Relaxed structures: Fm-3m NaF(100) on F-43m GaSb(110)

8 cells of NaF(100) on 3 of GaSb(110), with [011] along [001]; the film is strained by +0.8% and −5.0% in the plane and +0.9% along its normal. The learned potential PET-MAD placed the film on the substrate, for up to three pairs of terminations. DFT then relaxed up to 6 Å on each side of the interface, with the rest of the substrate held and the rest of the film rigid, and the same atoms of each slab alone.

The interface (64 F, 33 Ga, 64 Na and 33 Sb atoms), relaxed in r2SCAN+rVV10:
194
Lattice="0 6.1097 0 -12.9606 0 0 0 0 56" pbc="T T F"
Sb -10.806 1.736 7.317
Sb -6.486 1.736 7.317
Sb -2.165 1.736 7.317
Ga -8.648 0.458 8.096
Ga -4.328 0.458 8.096
Ga -0.007 0.458 8.096
Ga -10.796 3.026 9.654
Ga -6.476 3.026 9.654
Ga -2.155 3.026 9.654
Sb -12.958 4.568 9.782
Sb -8.637 4.568 9.782
Sb -4.317 4.568 9.782
Ga -12.958 0.015 11.925
Ga -8.637 0.015 11.925
Ga -4.317 0.015 11.925
Sb -10.797 1.552 11.889
Sb -6.477 1.552 11.889
Sb -2.157 1.552 11.889
Ga -10.8 3.055 14.071
Ga -6.48 3.055 14.071
Ga -2.16 3.055 14.071
Sb -8.64 4.582 14.071
Sb -4.32 4.582 14.071
Sb 0 4.582 14.071
Ga -8.64 0 16.231
Ga -4.32 0 16.231
Ga 0 0 16.231
Sb -10.8 1.527 16.231
Sb -6.48 1.527 16.231
Sb -2.16 1.527 16.231
Ga -10.8 3.055 18.391
Ga -6.48 3.055 18.391
Ga -2.16 3.055 18.391
Sb -8.64 4.582 18.391
Sb -4.32 4.582 18.391
Sb 0 4.582 18.391
Ga -8.64 0 20.551
Ga -4.32 0 20.551
Ga 0 0 20.551
Sb -10.8 1.527 20.551
Sb -6.48 1.527 20.551
Sb -2.16 1.527 20.551
Ga -10.8 3.055 22.711
Ga -6.48 3.055 22.711
Ga -2.16 3.055 22.711
Sb -8.64 4.582 22.711
Sb -4.32 4.582 22.711
Sb 0 4.582 22.711
Ga -8.642 0.007 24.855
Ga -4.32 0.011 24.853
Ga 0.001 0.005 24.857
Sb -10.802 1.538 24.881
Sb -6.482 1.539 24.882
Sb -2.158 1.538 24.881
Sb -8.645 4.557 27.01
Sb -4.319 4.559 27.005
Sb 0 4.558 27.014
Ga -10.802 3.009 27.096
Ga -6.48 3.022 27.087
Ga -2.164 3.014 27.091
Ga -8.639 0.442 28.701
Ga -4.321 0.444 28.694
Ga 0 0.442 28.71
Sb -10.797 1.749 29.446
Sb -6.48 1.746 29.424
Sb -2.164 1.747 29.437
Na -9.502 3.131 32.542
Na -6.255 3.134 32.518
Na -3.006 3.131 32.53
F -11.118 4.662 32.548
F -7.883 4.666 32.516
F -4.628 4.669 32.505
F -1.383 4.663 32.536
Na -12.73 0.069 32.618
Na -9.502 0.072 32.599
Na -6.256 0.079 32.565
Na -3.005 0.076 32.576
F -11.123 1.589 32.636
F -7.892 1.596 32.575
F -4.624 1.598 32.556
F -1.373 1.592 32.611
Na -12.73 3.129 32.559
F -6.252 3.138 34.844
Na -7.872 4.659 34.846
Na -4.634 4.66 34.84
F -12.734 0.074 34.892
F -9.491 0.075 34.881
F -6.253 0.077 34.858
F -3.014 0.076 34.867
Na -11.113 1.609 34.892
Na -7.873 1.61 34.864
Na -4.633 1.609 34.851
Na -1.393 1.609 34.879
F -12.734 3.139 34.873
F -9.491 3.139 34.863
F -3.015 3.138 34.853
Na -11.112 4.659 34.866
Na -1.395 4.659 34.859
Na -12.734 0.08 37.176
Na -9.49 0.08 37.172
Na -6.252 0.08 37.162
Na -3.015 0.081 37.165
F -11.111 1.61 37.18
F -7.87 1.61 37.168
F -4.633 1.61 37.164
F -1.394 1.61 37.175
Na -12.734 3.139 37.171
Na -9.49 3.138 37.166
Na -6.251 3.138 37.159
Na -3.015 3.138 37.163
F -11.111 4.663 37.175
F -7.869 4.663 37.166
F -4.633 4.664 37.163
F -1.395 4.663 37.171
F -12.732 0.084 39.473
F -9.492 0.084 39.473
F -6.252 0.084 39.473
F -3.012 0.084 39.473
Na -11.112 1.611 39.473
Na -7.872 1.611 39.473
Na -4.632 1.611 39.473
Na -1.391 1.611 39.473
F -12.732 3.139 39.473
F -9.492 3.139 39.473
F -6.252 3.139 39.473
F -3.012 3.139 39.473
Na -11.112 4.666 39.473
Na -7.872 4.666 39.473
Na -4.632 4.666 39.473
Na -1.391 4.666 39.473
Na -12.732 0.084 41.766
Na -9.492 0.084 41.766
Na -6.252 0.084 41.766
Na -3.012 0.084 41.766
F -11.112 1.611 41.766
F -7.872 1.611 41.766
F -4.632 1.611 41.766
F -1.391 1.611 41.766
Na -12.732 3.139 41.766
Na -9.492 3.139 41.766
Na -6.252 3.139 41.766
Na -3.012 3.139 41.766
F -11.112 4.666 41.766
F -7.872 4.666 41.766
F -4.632 4.666 41.766
F -1.391 4.666 41.766
F -12.732 0.084 44.058
F -9.492 0.084 44.058
F -6.252 0.084 44.058
F -3.012 0.084 44.058
Na -11.112 1.611 44.058
Na -7.872 1.611 44.058
Na -4.632 1.611 44.058
Na -1.391 1.611 44.058
F -12.732 3.139 44.058
F -9.492 3.139 44.058
F -6.252 3.139 44.058
F -3.012 3.139 44.058
Na -11.112 4.666 44.058
Na -7.872 4.666 44.058
Na -4.632 4.666 44.058
Na -1.391 4.666 44.058
Na -12.727 0.087 46.367
Na -9.486 0.087 46.367
Na -6.246 0.087 46.367
Na -3.006 0.087 46.367
F -11.105 1.616 46.36
F -7.865 1.616 46.36
F -4.625 1.616 46.36
F -1.384 1.616 46.36
Na -12.727 3.142 46.367
Na -9.486 3.142 46.367
Na -6.246 3.142 46.367
Na -3.006 3.142 46.367
F -11.105 4.67 46.36
F -7.865 4.67 46.36
F -4.625 4.67 46.36
F -1.384 4.67 46.36
F -12.73 0.082 48.694
F -9.489 0.082 48.694
F -6.249 0.082 48.694
F -3.009 0.082 48.694
Na -11.111 1.609 48.654
Na -7.871 1.609 48.654
Na -4.631 1.609 48.654
Na -1.391 1.609 48.654
F -12.73 3.137 48.694
F -9.489 3.137 48.694
F -6.249 3.137 48.694
F -3.009 3.137 48.694
Na -11.111 4.664 48.654
Na -7.871 4.664 48.654
Na -4.631 4.664 48.654
Na -1.391 4.664 48.654

The strained slab of Fm-3m NaF(100) alone (64 F and 64 Na atoms), relaxed in r2SCAN+rVV10:
128
Lattice="0 6.1097 0 -12.9606 0 0 0 0 30.24" pbc="T T F"
Na -12.73 0.085 7.071
Na -9.49 0.086 7.071
Na -6.25 0.086 7.073
Na -3.01 0.086 7.072
F -11.11 1.613 7.055
F -7.869 1.613 7.055
F -4.63 1.613 7.056
F -1.39 1.613 7.056
Na -12.73 3.14 7.072
Na -9.49 3.14 7.071
Na -6.25 3.141 7.072
Na -3.01 3.141 7.072
F -11.11 4.668 7.054
F -7.87 4.668 7.056
F -4.63 4.668 7.056
F -1.39 4.668 7.055
F -12.73 0.087 9.371
F -9.49 0.087 9.371
F -6.25 0.086 9.372
F -3.011 0.087 9.372
Na -11.111 1.615 9.368
Na -7.87 1.614 9.368
Na -4.632 1.614 9.368
Na -1.391 1.614 9.368
F -12.731 3.142 9.372
F -9.49 3.142 9.372
F -6.251 3.142 9.372
F -3.01 3.142 9.372
Na -11.111 4.67 9.366
Na -7.871 4.669 9.369
Na -4.631 4.668 9.368
Na -1.391 4.669 9.367
Na -12.73 0.088 11.677
Na -9.491 0.088 11.677
Na -6.251 0.088 11.677
Na -3.011 0.088 11.678
F -11.11 1.616 11.677
F -7.87 1.616 11.677
F -4.63 1.615 11.677
F -1.39 1.615 11.677
Na -12.731 3.143 11.678
Na -9.491 3.143 11.677
Na -6.25 3.145 11.678
Na -3.011 3.143 11.676
F -11.11 4.67 11.676
F -7.87 4.671 11.677
F -4.631 4.67 11.677
F -1.39 4.671 11.677
F -12.731 0.09 13.982
F -9.491 0.09 13.982
F -6.251 0.09 13.982
F -3.01 0.09 13.982
Na -11.111 1.617 13.982
Na -7.871 1.617 13.982
Na -4.63 1.617 13.982
Na -1.39 1.617 13.982
F -12.731 3.145 13.982
F -9.491 3.145 13.982
F -6.251 3.145 13.982
F -3.01 3.145 13.982
Na -11.111 4.672 13.982
Na -7.871 4.672 13.982
Na -4.63 4.672 13.982
Na -1.39 4.672 13.982
Na -12.731 0.09 16.275
Na -9.491 0.09 16.275
Na -6.251 0.09 16.275
Na -3.01 0.09 16.275
F -11.111 1.617 16.275
F -7.871 1.617 16.275
F -4.63 1.617 16.275
F -1.39 1.617 16.275
Na -12.731 3.145 16.275
Na -9.491 3.145 16.275
Na -6.251 3.145 16.275
Na -3.01 3.145 16.275
F -11.111 4.672 16.275
F -7.871 4.672 16.275
F -4.63 4.672 16.275
F -1.39 4.672 16.275
F -12.731 0.09 18.568
F -9.491 0.09 18.568
F -6.251 0.09 18.568
F -3.01 0.09 18.568
Na -11.111 1.617 18.568
Na -7.871 1.617 18.568
Na -4.63 1.617 18.568
Na -1.39 1.617 18.568
F -12.731 3.145 18.568
F -9.491 3.145 18.568
F -6.251 3.145 18.568
F -3.01 3.145 18.568
Na -11.111 4.672 18.568
Na -7.871 4.672 18.568
Na -4.63 4.672 18.568
Na -1.39 4.672 18.568
Na -12.725 0.093 20.877
Na -9.485 0.093 20.877
Na -6.245 0.093 20.877
Na -3.005 0.093 20.877
F -11.104 1.622 20.869
F -7.864 1.622 20.869
F -4.623 1.622 20.869
F -1.383 1.622 20.869
Na -12.725 3.148 20.877
Na -9.485 3.148 20.877
Na -6.245 3.148 20.877
Na -3.005 3.148 20.877
F -11.104 4.676 20.869
F -7.864 4.676 20.869
F -4.623 4.676 20.869
F -1.383 4.676 20.869
F -12.729 0.088 23.204
F -9.488 0.088 23.204
F -6.248 0.088 23.204
F -3.008 0.088 23.204
Na -11.11 1.615 23.163
Na -7.87 1.615 23.163
Na -4.63 1.615 23.163
Na -1.389 1.615 23.163
F -12.729 3.143 23.204
F -9.488 3.143 23.204
F -6.248 3.143 23.204
F -3.008 3.143 23.204
Na -11.11 4.67 23.163
Na -7.87 4.67 23.163
Na -4.63 4.67 23.163
Na -1.389 4.67 23.163
